Relaxed structures: P-6m2 MoP(10-11) on Fm-3m TiN(100)

6 cells of MoP(10-11) on 9 of TiN(100), with [2-1-1-3] along [011]; the film is strained by +1.5% and −3.2% in the plane and +0.7% along its normal. The learned potential PET-MAD placed the film on the substrate, for up to three pairs of terminations. DFT then relaxed up to 6 Å on each side of the interface, with the rest of the substrate held and the rest of the film rigid, and the same atoms of each slab alone.

The interface (36 Mo, 54 N, 36 P and 54 Ti atoms), relaxed in r2SCAN+rVV10:
180
Lattice="-8.9787 0 0 -2.9929 -8.9787 0 0 0 38.4" pbc="T T F"
N -8.977 -5.986 7.34
N -5.984 -5.986 7.34
N -2.992 -5.986 7.34
N -8.977 -2.993 7.34
N -5.984 -2.993 7.34
N -2.992 -2.993 7.34
N -8.977 0 7.34
N -5.984 0 7.34
N -2.991 0 7.34
Ti -10.475 -7.485 7.523
Ti -7.482 -7.485 7.523
Ti -4.489 -7.485 7.523
Ti -7.482 -4.492 7.523
Ti -4.489 -4.492 7.523
Ti -1.496 -4.492 7.523
Ti -7.482 -1.499 7.523
Ti -4.489 -1.499 7.523
Ti -1.496 -1.499 7.523
N -10.475 -7.484 9.504
N -7.482 -7.484 9.504
N -4.49 -7.484 9.504
Ti -8.981 -5.988 9.524
Ti -5.988 -5.988 9.524
Ti -2.995 -5.988 9.524
N -7.482 -4.491 9.504
N -4.49 -4.491 9.504
N -1.497 -4.491 9.504
Ti -8.981 -2.995 9.524
Ti -5.988 -2.995 9.524
Ti -2.995 -2.995 9.524
N -7.483 -1.498 9.504
N -4.49 -1.498 9.504
N -1.497 -1.498 9.504
Ti -5.988 -0.002 9.524
Ti -2.995 -0.002 9.524
Ti -0.002 -0.002 9.524
Ti -10.478 -7.482 11.604
Ti -7.485 -7.482 11.604
Ti -4.492 -7.482 11.604
N -8.979 -5.987 11.633
N -5.986 -5.987 11.633
N -2.993 -5.987 11.633
Ti -7.485 -4.49 11.604
Ti -4.492 -4.49 11.604
Ti -1.499 -4.49 11.604
N -8.979 -2.994 11.633
N -5.986 -2.994 11.633
N -2.993 -2.994 11.633
Ti -7.485 -1.497 11.604
Ti -4.492 -1.497 11.604
Ti -1.499 -1.497 11.604
N -5.986 -0.001 11.633
N -2.993 -0.001 11.633
N -0.001 -0.001 11.633
Ti -5.983 -8.971 13.736
N -10.483 -7.484 13.697
N -7.484 -7.479 13.728
N -4.497 -7.484 13.749
Ti -8.979 -5.984 13.73
Ti -3.009 -5.993 13.736
N -4.496 -4.492 13.727
N -1.498 -4.485 13.694
Ti -8.975 -2.987 13.732
Ti -5.998 -3.001 13.736
Ti -3 -2.996 13.735
N -7.489 -1.502 13.735
N -4.495 -1.496 13.695
N -1.502 -1.494 13.739
Ti -5.999 -0.008 13.741
Ti -0.009 -0.002 13.737
Ti -5.987 -5.982 13.759
N -7.487 -4.491 13.752
N -8.99 -8.976 15.83
Ti -10.49 -7.481 15.8
Ti -7.492 -7.478 15.844
Ti -4.501 -4.492 15.848
Ti -1.494 -4.479 15.795
N -3.001 -2.993 15.832
Ti -4.496 -1.492 15.787
N -6 -8.977 15.888
Ti -4.514 -7.499 15.895
N -8.983 -5.989 15.852
N -5.993 -5.992 15.922
N -3.01 -5.984 15.86
Ti -7.486 -4.491 15.904
N -8.979 -2.99 15.885
N -5.996 -3.002 15.898
Ti -7.495 -1.517 15.864
Ti -1.51 -1.487 15.868
N -0.016 -0.012 15.9
N -10.514 -7.504 17.805
N -1.484 -4.441 17.776
N -4.506 -1.481 17.783
Ti -2.941 -6.009 17.94
Ti -3.012 -2.995 17.899
Ti -5.995 -0.036 17.873
Ti -11.943 -8.972 18.043
N -7.565 -7.469 18.021
N -4.482 -7.498 17.997
Ti -9.029 -5.988 17.964
N -7.498 -4.499 17.996
N -4.433 -4.506 18.026
Ti -5.935 -2.991 18.045
N -7.458 -1.514 18.002
N -1.552 -1.494 18.012
Ti -5.977 -5.984 18.056
Ti -9.03 -2.996 18.059
Ti -3.061 0 18.057
Mo -7.782 -4.598 20.138
Mo -8.639 -7.589 20.245
Mo -4.296 -7.551 20.153
Mo -2.2 -1.669 20.186
Mo -6.833 -1.561 20.187
P -10.044 -5.54 20.349
Mo -3.383 -4.602 20.259
P -4.546 -2.472 20.424
P -10.972 -8.432 20.465
P -6.418 -8.581 20.552
P -5.567 -5.53 20.554
P -8.97 -2.56 20.568
Mo -11.055 -6.778 22.266
Mo -6.557 -6.84 22.317
Mo -10.086 -3.858 22.271
Mo -5.613 -3.781 22.284
Mo -4.562 -0.853 22.289
Mo -9.058 -0.793 22.286
P -8.792 -7.686 22.63
P -4.29 -7.66 22.645
P -7.817 -4.689 22.637
P -3.35 -4.67 22.631
P -6.813 -1.672 22.633
P -2.293 -1.711 22.642
Mo -9.819 -8.968 24.4
Mo -5.331 -8.969 24.397
Mo -8.826 -5.986 24.398
Mo -4.332 -5.97 24.406
Mo -7.836 -2.977 24.398
Mo -3.342 -2.99 24.4
P -11.047 -6.849 24.719
P -6.551 -6.849 24.742
P -10.049 -3.863 24.719
P -5.571 -3.854 24.72
P -9.047 -0.862 24.722
P -4.558 -0.869 24.729
Mo -7.587 -8.144 26.5
Mo -3.097 -8.144 26.5
Mo -6.589 -5.151 26.5
Mo -2.1 -5.151 26.5
Mo -5.591 -2.158 26.5
Mo -1.102 -2.158 26.5
P -8.812 -6.013 26.854
P -4.323 -6.013 26.854
P -7.814 -3.021 26.854
P -3.325 -3.021 26.854
P -6.817 -0.028 26.854
P -2.327 -0.028 26.854
Mo -9.866 -7.301 28.601
Mo -5.377 -7.301 28.601
Mo -8.869 -4.308 28.601
Mo -4.379 -4.308 28.601
Mo -7.871 -1.315 28.601
Mo -3.382 -1.315 28.601
P -7.616 -8.151 28.952
P -3.127 -8.151 28.952
P -6.619 -5.158 28.952
P -2.129 -5.158 28.952
P -5.621 -2.165 28.952
P -1.132 -2.165 28.952
Mo -7.724 -6.421 30.598
Mo -3.234 -6.421 30.598
Mo -6.726 -3.428 30.598
Mo -2.237 -3.428 30.598
Mo -5.729 -0.435 30.598
Mo -1.239 -0.435 30.598
P -9.932 -7.327 31.109
P -5.443 -7.327 31.109
P -8.935 -4.334 31.109
P -4.445 -4.334 31.109
P -7.937 -1.341 31.109
P -3.448 -1.341 31.109

The strained slab of P-6m2 MoP(10-11) alone (36 Mo and 36 P atoms), relaxed in r2SCAN+rVV10:
72
Lattice="-8.9787 0 0 -2.9929 -8.9787 0 0 0 24" pbc="T T F"
P -11.026 -8.52 6.562
P -6.537 -8.52 6.562
Mo -8.791 -7.629 6.642
Mo -4.302 -7.628 6.642
P -10.028 -5.527 6.563
P -5.539 -5.527 6.562
Mo -7.794 -4.636 6.642
Mo -3.304 -4.636 6.642
P -9.031 -2.534 6.563
P -4.541 -2.534 6.562
Mo -6.796 -1.642 6.642
Mo -2.306 -1.643 6.642
Mo -11.123 -6.778 8.576
Mo -6.633 -6.778 8.576
Mo -10.125 -3.785 8.576
Mo -5.636 -3.785 8.576
Mo -9.128 -0.792 8.576
Mo -4.638 -0.792 8.576
P -8.849 -7.663 8.928
P -4.359 -7.663 8.928
P -7.851 -4.67 8.928
P -3.362 -4.67 8.928
P -6.853 -1.677 8.928
P -2.364 -1.677 8.928
Mo -9.888 -8.948 10.704
Mo -5.399 -8.948 10.704
Mo -8.89 -5.955 10.704
Mo -4.401 -5.955 10.704
Mo -7.893 -2.962 10.704
Mo -3.404 -2.962 10.704
P -11.114 -6.827 11.004
P -6.624 -6.827 11.004
P -10.116 -3.834 11.004
P -5.627 -3.834 11.004
P -9.119 -0.841 11.004
P -4.629 -0.841 11.004
Mo -7.676 -8.106 12.786
Mo -3.187 -8.106 12.786
Mo -6.678 -5.113 12.786
Mo -2.189 -5.113 12.786
Mo -5.681 -2.12 12.786
Mo -1.191 -2.12 12.786
P -9.899 -8.969 13.141
P -5.41 -8.969 13.141
P -8.901 -5.976 13.141
P -4.412 -5.976 13.141
P -7.904 -2.983 13.141
P -3.414 -2.983 13.141
Mo -9.956 -7.264 14.888
Mo -5.466 -7.264 14.888
Mo -8.958 -4.271 14.888
Mo -4.469 -4.271 14.888
Mo -7.96 -1.278 14.888
Mo -3.471 -1.278 14.888
P -7.706 -8.114 15.239
P -3.216 -8.114 15.239
P -6.708 -5.121 15.239
P -2.219 -5.121 15.239
P -5.71 -2.128 15.239
P -1.221 -2.128 15.239
Mo -7.813 -6.384 16.885
Mo -3.324 -6.384 16.885
Mo -6.816 -3.391 16.885
Mo -2.326 -3.391 16.885
Mo -5.818 -0.398 16.885
Mo -1.329 -0.398 16.885
P -10.021 -7.289 17.396
P -5.532 -7.289 17.396
P -9.024 -4.296 17.396
P -4.535 -4.296 17.396
P -8.026 -1.304 17.396
P -3.537 -1.304 17.396
